Relaxed structures: P42/mnm MgF2(110) on Pnma SrZnO2(001)

2 cells of MgF2(110) on 2 of SrZnO2(001), with [001] along [100]; the film is strained by +2.8% and −4.3% in the plane and +1.3% along its normal. The learned potential PET-MAD placed the film on the substrate, for up to three pairs of terminations. DFT then relaxed up to 6 Å on each side of the interface, with the rest of the substrate held and the rest of the film rigid, and the same atoms of each slab alone.

The interface (48 F, 24 Mg, 32 O, 16 Sr and 16 Zn atoms), relaxed in r2SCAN+rVV10:
136
Lattice="0 5.7911 0 -6.6658 0 0 0 0 56" pbc="T T F"
O -4.165 4.408 7.369
O -0.833 4.408 7.369
Zn -5.832 3.937 8.067
Zn -2.499 3.937 8.067
Sr -4.166 0.884 8.322
Sr -0.833 0.884 8.322
O -5.834 2.442 9.368
O -2.501 2.442 9.368
O -5.834 5.423 9.692
O -2.501 5.423 9.692
Sr -4.166 3.903 10.806
Sr -0.833 3.903 10.806
Zn -5.832 1.105 10.93
Zn -2.499 1.105 10.93
O -4.165 1.493 11.906
O -0.832 1.493 11.906
O -5.833 4.286 12.793
O -2.5 4.286 12.793
Sr -5.833 1.783 13.825
Sr -2.5 1.783 13.825
Zn -4.166 4.606 13.81
Zn -0.833 4.606 13.81
O -4.166 0.29 15.08
O -0.833 0.29 15.08
O -4.166 3.185 15.252
O -0.833 3.185 15.252
Zn -4.166 1.711 16.522
Zn -0.833 1.711 16.522
Sr -5.833 4.679 16.507
Sr -2.5 4.679 16.507
O -5.833 1.391 17.539
O -2.5 1.391 17.539
O -4.166 4.4 18.452
O -0.833 4.4 18.452
Sr -4.166 1.112 19.484
Sr -0.833 1.112 19.484
Zn -5.833 4.08 19.469
Zn -2.5 4.08 19.469
O -5.833 2.606 20.739
O -2.5 2.606 20.739
O -5.833 5.501 20.911
O -2.5 5.501 20.911
Zn -5.833 1.185 22.181
Zn -2.5 1.185 22.181
Sr -4.166 4.008 22.166
Sr -0.833 4.008 22.166
O -4.166 1.505 23.198
O -0.833 1.505 23.198
O -5.832 4.299 24.104
O -2.5 4.343 24.088
Sr -5.835 1.786 25.15
Zn -4.163 4.633 25.096
Zn -0.836 4.628 25.098
Sr -2.498 1.788 25.154
O -4.227 0.29 26.419
O -0.786 0.295 26.403
O -4.108 3.184 26.507
O -0.88 3.18 26.52
Sr -5.832 4.534 27.68
Sr -2.49 4.744 27.699
Zn -4.165 1.738 27.899
Zn -0.847 1.702 27.921
O -2.536 1.145 28.738
O -5.835 2.213 28.774
F -0.595 5.348 29.495
F -2.349 3.443 29.704
F -4.675 4.597 29.982
Mg -2.379 1.698 30.664
Mg -5.571 2.921 30.713
F -4.318 1.467 30.835
Mg -5.778 0.143 30.9
F -0.378 1.63 31.078
Mg -1.791 4.52 31.083
F -0.014 4.295 31.523
F -2.321 0.216 32.053
F -2.368 3.051 32.175
F -5.361 0.132 32.835
F -5.214 2.965 32.822
Mg -2.112 0.145 34.14
Mg -5.407 1.565 34.144
F -0.773 1.583 34.067
Mg -2.134 3.02 34.146
Mg -5.423 4.443 34.107
F -0.794 4.476 34.068
F -3.418 1.56 34.224
F -3.422 4.497 34.178
F -5.444 0.116 35.448
F -5.444 3.012 35.448
F -2.111 0.116 36.115
F -2.111 3.012 36.115
Mg -5.443 0.118 37.424
F -4.114 1.562 37.424
Mg -2.111 1.565 37.424
F -0.106 1.569 37.426
Mg -5.443 3.014 37.424
F -4.114 4.457 37.424
Mg -2.111 4.46 37.424
F -0.106 4.464 37.426
F -2.111 0.116 38.733
F -2.111 3.012 38.733
F -5.444 0.116 39.4
F -5.444 3.012 39.4
Mg -2.11 0.118 40.709
Mg -5.444 1.565 40.709
F -3.439 1.569 40.71
F -0.781 1.562 40.709
Mg -2.11 3.014 40.709
Mg -5.444 4.46 40.709
F -3.439 4.464 40.71
F -0.781 4.457 40.709
F -5.444 0.116 42.018
F -5.444 3.012 42.018
F -2.111 0.116 42.685
F -2.111 3.012 42.685
Mg -5.442 0.117 44.045
F -4.107 1.564 44.013
Mg -2.11 1.564 43.965
F -0.11 1.564 44.013
Mg -5.442 3.013 44.045
F -4.107 4.46 44.013
Mg -2.11 4.46 43.965
F -0.11 4.46 44.013
F -2.113 0.116 45.284
F -2.113 3.011 45.284
F -5.441 0.118 46.031
F -5.441 3.013 46.031
Mg -2.109 0.116 47.198
Mg -2.109 3.012 47.198
Mg -5.442 1.566 47.446
F -3.374 1.563 47.413
F -0.844 1.564 47.417
Mg -5.442 4.462 47.446
F -3.374 4.458 47.413
F -0.844 4.459 47.417
F -5.444 0.118 48.638
F -5.444 3.014 48.638

The strained slab of P42/mnm MgF2(110) alone (48 F and 24 Mg atoms), relaxed in r2SCAN+rVV10:
72
Lattice="0 5.7911 0 -6.6658 0 0 0 0 33.6" pbc="T T F"
F -2.113 0.111 7.232
F -2.113 3.007 7.232
Mg -2.113 1.559 8.409
Mg -2.113 4.454 8.409
F -4.182 1.558 8.461
F -0.044 1.558 8.46
F -4.182 4.454 8.461
F -0.044 4.454 8.46
Mg -5.446 0.111 8.661
Mg -5.446 3.006 8.661
F -2.113 0.111 9.838
F -2.113 3.006 9.838
F -5.447 0.11 10.581
F -5.447 3.006 10.581
Mg -2.114 0.11 11.82
Mg -2.114 3.006 11.82
Mg -5.447 1.558 11.898
F -3.448 1.558 11.86
F -0.779 1.558 11.86
Mg -5.447 4.454 11.898
F -3.448 4.454 11.86
F -0.779 4.454 11.86
F -5.447 0.11 13.182
F -5.447 3.006 13.182
F -2.114 0.11 13.849
F -2.114 3.006 13.849
Mg -5.446 0.112 15.158
F -4.116 1.556 15.158
Mg -2.113 1.559 15.158
F -0.109 1.563 15.159
Mg -5.446 3.008 15.158
F -4.116 4.452 15.158
Mg -2.113 4.454 15.158
F -0.109 4.458 15.159
F -2.114 0.11 16.467
F -2.114 3.006 16.467
F -5.446 0.11 17.134
F -5.446 3.006 17.134
Mg -2.113 0.112 18.442
Mg -5.446 1.559 18.442
F -3.442 1.563 18.444
F -0.783 1.556 18.442
Mg -2.113 3.008 18.442
Mg -5.446 4.454 18.442
F -3.442 4.458 18.444
F -0.783 4.452 18.442
F -5.447 0.11 19.751
F -5.447 3.006 19.751
F -2.114 0.11 20.418
F -2.114 3.006 20.418
F -4.11 1.558 21.746
Mg -2.112 1.558 21.698
F -0.113 1.558 21.747
F -4.11 4.454 21.746
Mg -2.112 4.454 21.698
F -0.113 4.454 21.747
Mg -5.444 0.111 21.779
Mg -5.444 3.007 21.779
F -2.116 0.11 23.018
F -2.116 3.005 23.018
F -5.444 0.112 23.765
F -5.444 3.007 23.765
Mg -2.112 0.11 24.931
Mg -2.112 3.006 24.931
F -3.377 1.557 25.147
F -3.377 4.452 25.147
Mg -5.445 1.56 25.179
F -0.846 1.558 25.15
Mg -5.445 4.456 25.179
F -0.846 4.453 25.15
F -5.447 0.112 26.371
F -5.447 3.008 26.371
